Relaxed structures from a DFT study of S at the asymmetric 52.2° grain boundary (3 -4 0)/(2 -11 10) (Σ75) in CsCl-type NiAl

They can include metastable forms and reference structures, such as a clean host or a free molecule. Learned potentials proposed many of the starting structures, and made any amorphous part.

A form of the boundary (Al155Ni155S8), relaxed in r2SCAN:
318
Lattice="8.5913 0 0.0065 -2.8638 14.3188 -0.0016 0.5648 -5.1582 31.4484" pbc="T T T"
Al 0 0 0
Al 2.858 0.002 0.01
Ni -1.428 12.328 0.302
Ni 1.434 12.325 0.296
Ni 4.294 12.32 0.286
Al 0.004 10.322 0.543
Al 2.866 10.323 0.537
Al 5.729 10.323 0.54
Ni -1.429 8.299 0.813
Ni 1.425 8.284 0.832
Ni 4.304 8.296 0.828
Al 0 6.291 1.145
Al 2.86 6.285 1.142
Al 5.728 6.286 1.149
Ni 4.281 4.282 1.439
Ni 7.173 4.293 1.439
Ni 1.421 4.284 1.459
Al -0.002 2.273 1.74
Al 5.73 2.275 1.73
Al 2.855 2.267 1.756
Ni 1.418 0.291 2.119
Ni 4.303 0.297 2.081
Ni 7.166 0.3 2.091
Al -0.002 12.616 2.329
Al 2.865 12.618 2.309
Al 5.732 12.617 2.31
Ni -1.43 10.603 2.518
Ni 1.429 10.603 2.541
Ni 4.305 10.596 2.526
Al -0.017 8.601 2.786
Al 2.893 8.592 2.752
Al 5.725 8.576 2.78
Ni 1.404 6.583 3.134
Ni 4.294 6.563 3.123
Ni 7.185 6.568 3.129
Al 2.827 4.552 3.432
Al 5.726 4.562 3.393
Al 0.031 4.576 3.476
Ni 1.377 2.534 3.808
Ni 4.333 2.542 3.775
Ni 7.164 2.595 3.753
Al 5.773 0.55 4.139
Al 2.854 0.555 4.132
Al -0.034 0.549 4.193
Ni 4.312 12.838 4.339
Ni -1.436 12.892 4.39
Ni 1.424 12.876 4.369
Al 2.862 10.876 4.518
Al 5.739 10.866 4.522
Ni 1.536 8.839 4.644
Al 0.011 10.82 4.563
Ni -1.517 8.882 4.696
Ni 4.303 8.851 4.759
Al 2.863 6.852 5.015
Al 5.723 6.878 5.102
Al -0.004 6.987 5.117
Ni 4.316 4.799 5.311
Ni 7.092 4.888 5.325
Al 2.896 2.869 5.64
Al -0.099 2.833 5.778
Al 5.731 2.816 5.81
Ni 4.375 0.783 6.074
Ni 1.319 0.893 6.27
Ni -1.396 11.238 6.448
Al 2.899 13.087 6.359
Al 5.643 13.089 6.433
Al 0.044 13.204 6.442
Ni 4.291 10.958 6.46
Ni 1.431 11.118 6.514
Ni 7.157 0.862 6.597
Ni 0.023 9.036 6.567
Al 2.738 9.028 6.642
Al 6.012 9.087 6.878
S 3.103 5.666 6.983
Ni -1.439 6.79 7.04
S -0.116 4.837 7.076
S 2.254 2.482 7.816
Al 4.886 6.83 7.915
S 5.656 3.579 8.057
Al 0.489 7.557 8.233
Ni 4.185 9.135 8.426
Ni 2.847 0.493 8.454
Al -0.599 10.346 8.484
Ni 5.664 11.122 8.494
Ni 1.616 9.671 8.556
Al 3.193 11.503 8.563
Al 1.346 -1.346 8.722
Ni 7.466 -0.715 8.7
Al 5.185 0.082 8.691
Ni 0.896 12.377 8.652
Al 0.3 1.296 8.784
Ni 6.655 1.931 9.143
Al -0.708 4.17 9.341
Al 4.066 2.678 9.371
Ni 1.651 3.54 9.622
Ni 5.453 5.037 9.684
Al 3.049 5.506 9.713
Al 6.981 6.853 9.815
Ni 0.743 6.121 10.07
Ni 4.575 7.414 10.208
Al 2.28 8.086 10.153
Al 5.988 9.433 10.236
Ni -0.145 8.764 10.358
Ni 3.61 10.101 10.536
Al 1.251 10.814 10.578
Ni -1.146 11.421 10.599
Al 5.076 12.11 10.633
Ni 5.576 -1.52 10.671
Al 3.19 -0.836 10.736
Ni 0.811 -0.177 10.815
Al 7.021 0.429 10.954
Ni 4.65 1.116 11.047
Ni -0.168 2.442 11.139
Al 2.208 1.777 11.204
Al 6.054 3.142 11.35
Ni 3.642 3.789 11.469
Ni -1.16 5.157 11.636
Al 1.238 4.466 11.725
Al 5.057 5.816 11.895
Ni 2.672 6.505 12.02
Al 0.275 7.17 12.126
Ni 6.499 7.854 12.084
Al 4.108 8.509 12.296
Ni 1.712 9.165 12.366
Al -0.683 9.851 12.448
Ni 5.528 10.517 12.483
Al 3.142 11.202 12.6
Al 1.24 -1.794 12.732
Ni 0.738 11.87 12.676
Ni 7.459 -1.135 12.816
Al 5.082 -0.484 12.897
Ni 2.706 0.18 12.976
Al 0.312 0.859 13.073
Ni 6.534 1.513 13.155
Al 4.142 2.173 13.287
Ni 1.755 2.831 13.437
Al -0.648 3.512 13.479
Ni 5.567 4.17 13.591
Al 3.17 4.844 13.738
Ni 0.775 5.536 13.863
Al 6.966 6.2 13.922
Ni 4.568 6.878 14.058
Al 2.184 7.555 14.178
Ni -0.215 8.226 14.256
Al 6.005 8.885 14.322
Ni 3.611 9.569 14.425
Al 1.227 10.23 14.512
Ni -1.16 10.89 14.609
Al 5.062 11.554 14.667
Ni 5.537 -2.098 14.763
Al 3.155 -1.43 14.844
Ni 0.77 -0.774 14.93
Al 6.992 -0.097 15.007
Ni 4.608 0.548 15.105
Al 2.222 1.214 15.203
Ni -0.158 1.898 15.309
Al 6.046 2.562 15.388
Ni 3.65 3.231 15.508
Al 1.249 3.914 15.631
Ni -1.138 4.581 15.724
Al 5.067 5.248 15.818
Ni 2.666 5.93 15.94
Al 0.27 6.6 16.06
Ni 6.474 7.264 16.139
Al 4.094 7.947 16.245
Ni 1.708 8.614 16.343
Al -0.676 9.259 16.442
Ni 5.546 9.936 16.518
Al 3.161 10.592 16.604
Ni 0.779 11.26 16.685
Al 1.254 -2.392 16.781
Ni 7.476 -1.728 16.84
Al 5.089 -1.069 16.936
Ni 2.705 -0.407 17.024
Al 0.311 0.277 17.126
Ni 6.531 0.936 17.192
Al 4.132 1.606 17.27
Ni 1.748 2.284 17.39
Al -0.65 2.962 17.526
Ni 5.541 3.625 17.585
Al 3.146 4.318 17.71
Ni 0.749 4.992 17.858
Al 6.964 5.649 17.969
Ni 4.561 6.331 18.012
Al 2.174 6.988 18.161
Ni -0.218 7.648 18.293
Al 6.004 8.302 18.375
Ni 3.61 8.982 18.472
Al 1.234 9.645 18.551
Ni -1.143 10.297 18.632
Al 5.076 10.955 18.716
Ni 5.578 -2.708 18.773
Al 3.174 -2.041 18.848
Ni 0.788 -1.355 18.965
Al 6.999 -0.69 19.001
Ni 4.604 -0.004 19.082
Al 2.208 0.653 19.152
Al 6.041 1.992 19.323
Ni -0.183 1.308 19.364
Ni 3.644 2.656 19.428
Al 1.259 3.345 19.553
Al 5.078 4.695 19.724
Ni 7.476 4.005 19.812
Ni 2.674 5.373 19.98
Al 0.262 6.02 20.098
Al 4.108 7.385 20.244
Ni 6.484 6.719 20.309
Ni 1.666 8.046 20.401
Al -0.705 8.733 20.494
Ni 5.505 9.339 20.634
Al 3.126 9.998 20.712
Al 1.24 -2.948 20.815
Ni 7.462 -2.259 20.849
Ni 0.74 10.682 20.777
Al 5.065 -1.652 20.87
Ni 2.706 -0.939 20.912
Ni 6.461 0.397 21.091
Al 0.328 -0.272 21.212
Ni 1.741 1.747 21.241
Al 4.036 1.075 21.295
Ni 5.573 3.041 21.378
Al -0.665 2.308 21.634
Al 3.267 3.655 21.735
Ni 0.863 4.124 21.764
Ni 4.665 5.622 21.827
Al 7.024 4.992 22.107
Al 2.25 6.484 22.078
Ni -0.339 7.23 22.305
Al 6.016 7.865 22.664
Ni -1.15 9.877 22.748
Al 4.97 10.508 22.726
Ni 5.42 -3.215 22.796
Al 1.131 9.08 22.757
Al 3.123 -2.341 22.885
Ni 4.7 -0.509 22.892
Ni 0.652 -1.961 22.954
Al 6.915 -1.184 22.965
Ni 2.131 0.026 23.022
Ni 3.469 8.668 22.994
Al 5.827 1.605 23.215
S 0.66 5.583 23.391
Al 1.43 2.332 23.533
S 4.062 6.68 23.632
Ni -0.836 2.372 24.401
S 6.432 4.324 24.372
S 3.213 3.495 24.465
Al 0.304 0.075 24.57
Al 3.578 0.134 24.806
Ni 4.885 -1.956 24.934
Ni 6.293 0.126 24.881
Ni -0.841 8.3 24.852
Al 6.272 -4.043 25.006
Al 0.673 -3.927 25.016
Ni 7.712 -2.076 25
Ni 2.025 -1.797 24.989
Al 3.417 -3.925 25.089
Ni 4.997 8.268 25.178
Ni 1.941 8.378 25.374
Al 0.585 6.346 25.639
Al 6.415 6.329 25.67
Al 3.42 6.293 25.808
Ni -0.776 4.274 26.123
Ni 2 4.363 26.137
Al 6.32 2.175 26.331
Al 0.593 2.284 26.346
Al 3.453 2.309 26.434
Ni 2.013 0.311 26.689
Ni 4.78 0.323 26.804
Ni 7.833 0.28 26.752
Al 0.577 -1.704 26.926
Al 3.454 -1.714 26.93
Al 6.305 -1.658 26.885
Ni 2.004 -3.676 27.109
Ni 4.892 -3.715 27.079
Ni 7.752 -3.73 27.059
Al 0.543 8.612 27.309
Al 3.462 8.607 27.316
Al 6.35 8.612 27.255
Ni 4.939 6.628 27.64
Ni -0.848 6.566 27.696
Ni 1.983 6.619 27.673
Al 3.489 4.61 28.016
Al 6.285 4.586 27.972
Al 0.59 4.6 28.055
Ni -0.869 2.594 28.319
Ni 2.022 2.598 28.325
Ni 4.912 2.579 28.314
Al 0.591 0.585 28.668
Al 3.423 0.57 28.697
Al 6.333 0.561 28.663
Ni 2.011 -1.434 28.922
Ni 4.887 -1.442 28.907
Ni 7.746 -1.442 28.93
Al 0.584 -3.455 29.138
Al 3.451 -3.456 29.139
Al 6.318 -3.454 29.119
Ni 4.898 8.871 29.329
Ni -0.85 8.862 29.357
Ni 2.013 8.865 29.367
Al 0.586 6.887 29.718
Al 3.461 6.895 29.693
Al 6.318 6.889 29.708
Ni -0.857 4.868 30.009
Ni 2.035 4.88 30.009
Ni 4.895 4.877 29.989
Al 0.588 2.876 30.299
Al 3.456 2.877 30.307
Al 6.316 2.871 30.303
Ni 2.012 0.865 30.62
Ni 4.891 0.878 30.616
Ni 7.745 0.863 30.635
Al 0.587 -1.161 30.908
Al 3.45 -1.162 30.911
Al 6.312 -1.16 30.905
Ni 7.744 -3.166 31.146
Ni 2.022 -3.158 31.162
Ni 4.882 -3.163 31.152
Al 3.458 9.159 31.439

The guest in the perfect crystal (Al72Ni72S), relaxed in r2SCAN:
145
Lattice="12.8071 0 0 6.4036 11.455 0 2.5614 -5.7275 11.5264" pbc="T T T"
Ni 6.368 0.003 0.01
Ni 6.386 2.888 0.013
Ni 6.379 5.784 0.019
Al 8.306 1.438 0.636
Al 1.941 1.471 0.628
Al 8.311 4.3 0.64
Al 14.708 4.288 0.634
Al 14.569 7.061 0.55
Al 14.692 9.987 0.622
Al 8.335 7.159 0.654
Al 8.385 10.068 0.674
S 17.574 9.614 0.823
Ni 3.886 0.043 1.296
Ni 10.268 0.136 1.257
Ni 10.249 2.848 1.271
Ni 3.86 2.927 1.284
Ni 10.242 5.696 1.271
Ni 16.613 5.7 1.305
Ni 10.26 8.582 1.287
Ni 16.285 8.189 1.464
Al 5.79 1.454 1.929
Al 5.772 4.322 1.934
Al 12.166 4.278 1.932
Al 12.152 7.126 1.918
Al 12.18 10.02 1.919
Al 12.211 1.47 1.959
Al 5.757 7.159 1.967
Al 18.951 10.19 2.321
Ni 7.727 -0.025 2.542
Ni 1.468 0.152 2.6
Ni 7.695 2.881 2.558
Ni 14.121 2.885 2.586
Ni 7.709 5.727 2.569
Ni 14.084 5.698 2.574
Ni 7.756 8.533 2.621
Ni 14.055 8.533 2.579
Al 9.611 -1.466 3.231
Al 3.248 -1.418 3.203
Al 9.615 1.432 3.206
Al 3.29 1.502 3.231
Al 9.623 4.285 3.196
Al 16.027 4.297 3.244
Al 9.654 7.139 3.201
Al 15.996 7.061 3.389
Ni 5.166 0.007 3.838
Ni 11.54 5.705 3.848
Ni 11.579 8.59 3.824
Ni 5.178 2.889 3.868
Ni 11.53 2.859 3.871
Ni 5.169 5.72 3.896
Ni 17.974 8.59 3.944
Ni 11.494 0.019 3.953
Al 7.066 -1.44 4.475
Al 7.075 1.427 4.461
Al 13.458 1.447 4.514
Al 7.078 4.304 4.484
Al 13.45 4.286 4.507
Al 13.449 7.136 4.51
Al 7.075 7.164 4.502
Al 13.523 -1.422 4.618
Ni 2.597 0.035 5.122
Ni 8.968 -0.006 5.129
Ni 8.979 2.868 5.114
Ni 8.994 5.725 5.108
Ni 9.023 8.602 5.091
Ni 15.383 2.872 5.17
Ni 15.351 5.688 5.22
Ni 15.369 8.591 5.18
Al 4.508 -1.42 5.745
Al 10.913 7.167 5.748
Al 10.878 -1.434 5.807
Al 4.506 1.439 5.761
Al 10.875 1.447 5.799
Al 10.89 4.296 5.771
Al 17.293 4.296 5.772
Al 17.288 7.148 5.815
Ni 6.412 -2.853 6.402
Ni 12.79 -2.866 6.436
Ni 6.422 0.003 6.377
Ni 12.787 0.016 6.438
Ni 6.432 2.853 6.374
Ni 12.792 2.862 6.431
Ni 6.431 5.748 6.395
Ni 12.79 5.722 6.427
Al 14.741 -1.417 7.041
Al 8.333 1.419 7.021
Al 8.335 4.299 7.02
Al 8.362 7.216 6.969
Al 8.317 -1.424 7.056
Al 14.708 1.426 7.055
Al 14.695 4.28 7.085
Al 14.701 7.166 7.074
Ni 10.22 -2.855 7.709
Ni 3.854 -2.84 7.655
Ni 3.837 -0.002 7.659
Ni 10.233 0 7.706
Ni 16.613 2.84 7.677
Ni 10.229 2.866 7.686
Ni 16.6 5.734 7.706
Ni 10.256 5.758 7.656
Al 18.494 4.292 8.195
Al 5.759 -1.421 8.305
Al 12.141 -1.433 8.338
Al 5.743 1.418 8.292
Al 12.138 1.435 8.346
Al 12.144 4.303 8.335
Al 12.16 7.179 8.324
Al 18.539 7.157 8.327
Ni 7.761 5.865 8.797
Ni 14.074 -2.855 8.912
Ni 7.655 2.805 8.887
Ni 7.662 -2.834 8.976
Ni 7.672 0.006 8.957
Ni 14.05 -0.021 8.959
Ni 14.033 2.853 8.986
Ni 14.052 5.737 8.983
Al 3.217 -4.264 9.596
Al 9.547 -4.271 9.613
Al 9.578 -1.412 9.625
Al 15.988 -1.438 9.583
Al 9.589 1.444 9.605
Al 15.958 1.407 9.579
Al 9.606 4.336 9.555
Al 15.953 4.281 9.598
Ni 11.479 -2.866 10.238
Ni 5.119 -2.84 10.236
Ni 5.095 -0.02 10.205
Ni 17.867 2.852 10.158
Ni 11.533 5.75 10.243
Ni 17.79 5.744 10.221
Ni 11.496 -0.004 10.252
Ni 11.504 2.888 10.261
Al 19.735 4.47 10.356
Al 13.433 -4.258 10.823
Al 7.032 -4.266 10.895
Al 13.409 -1.457 10.867
Al 7.034 -1.404 10.89
Al 6.999 1.431 10.875
Al 13.41 1.416 10.885
Al 13.426 4.308 10.898
Ni 2.584 -5.678 11.518
Ni 15.356 -2.853 11.519
Ni 15.294 -0.056 11.5
Ni 9.101 2.904 11.48
Ni 15.307 2.852 11.505
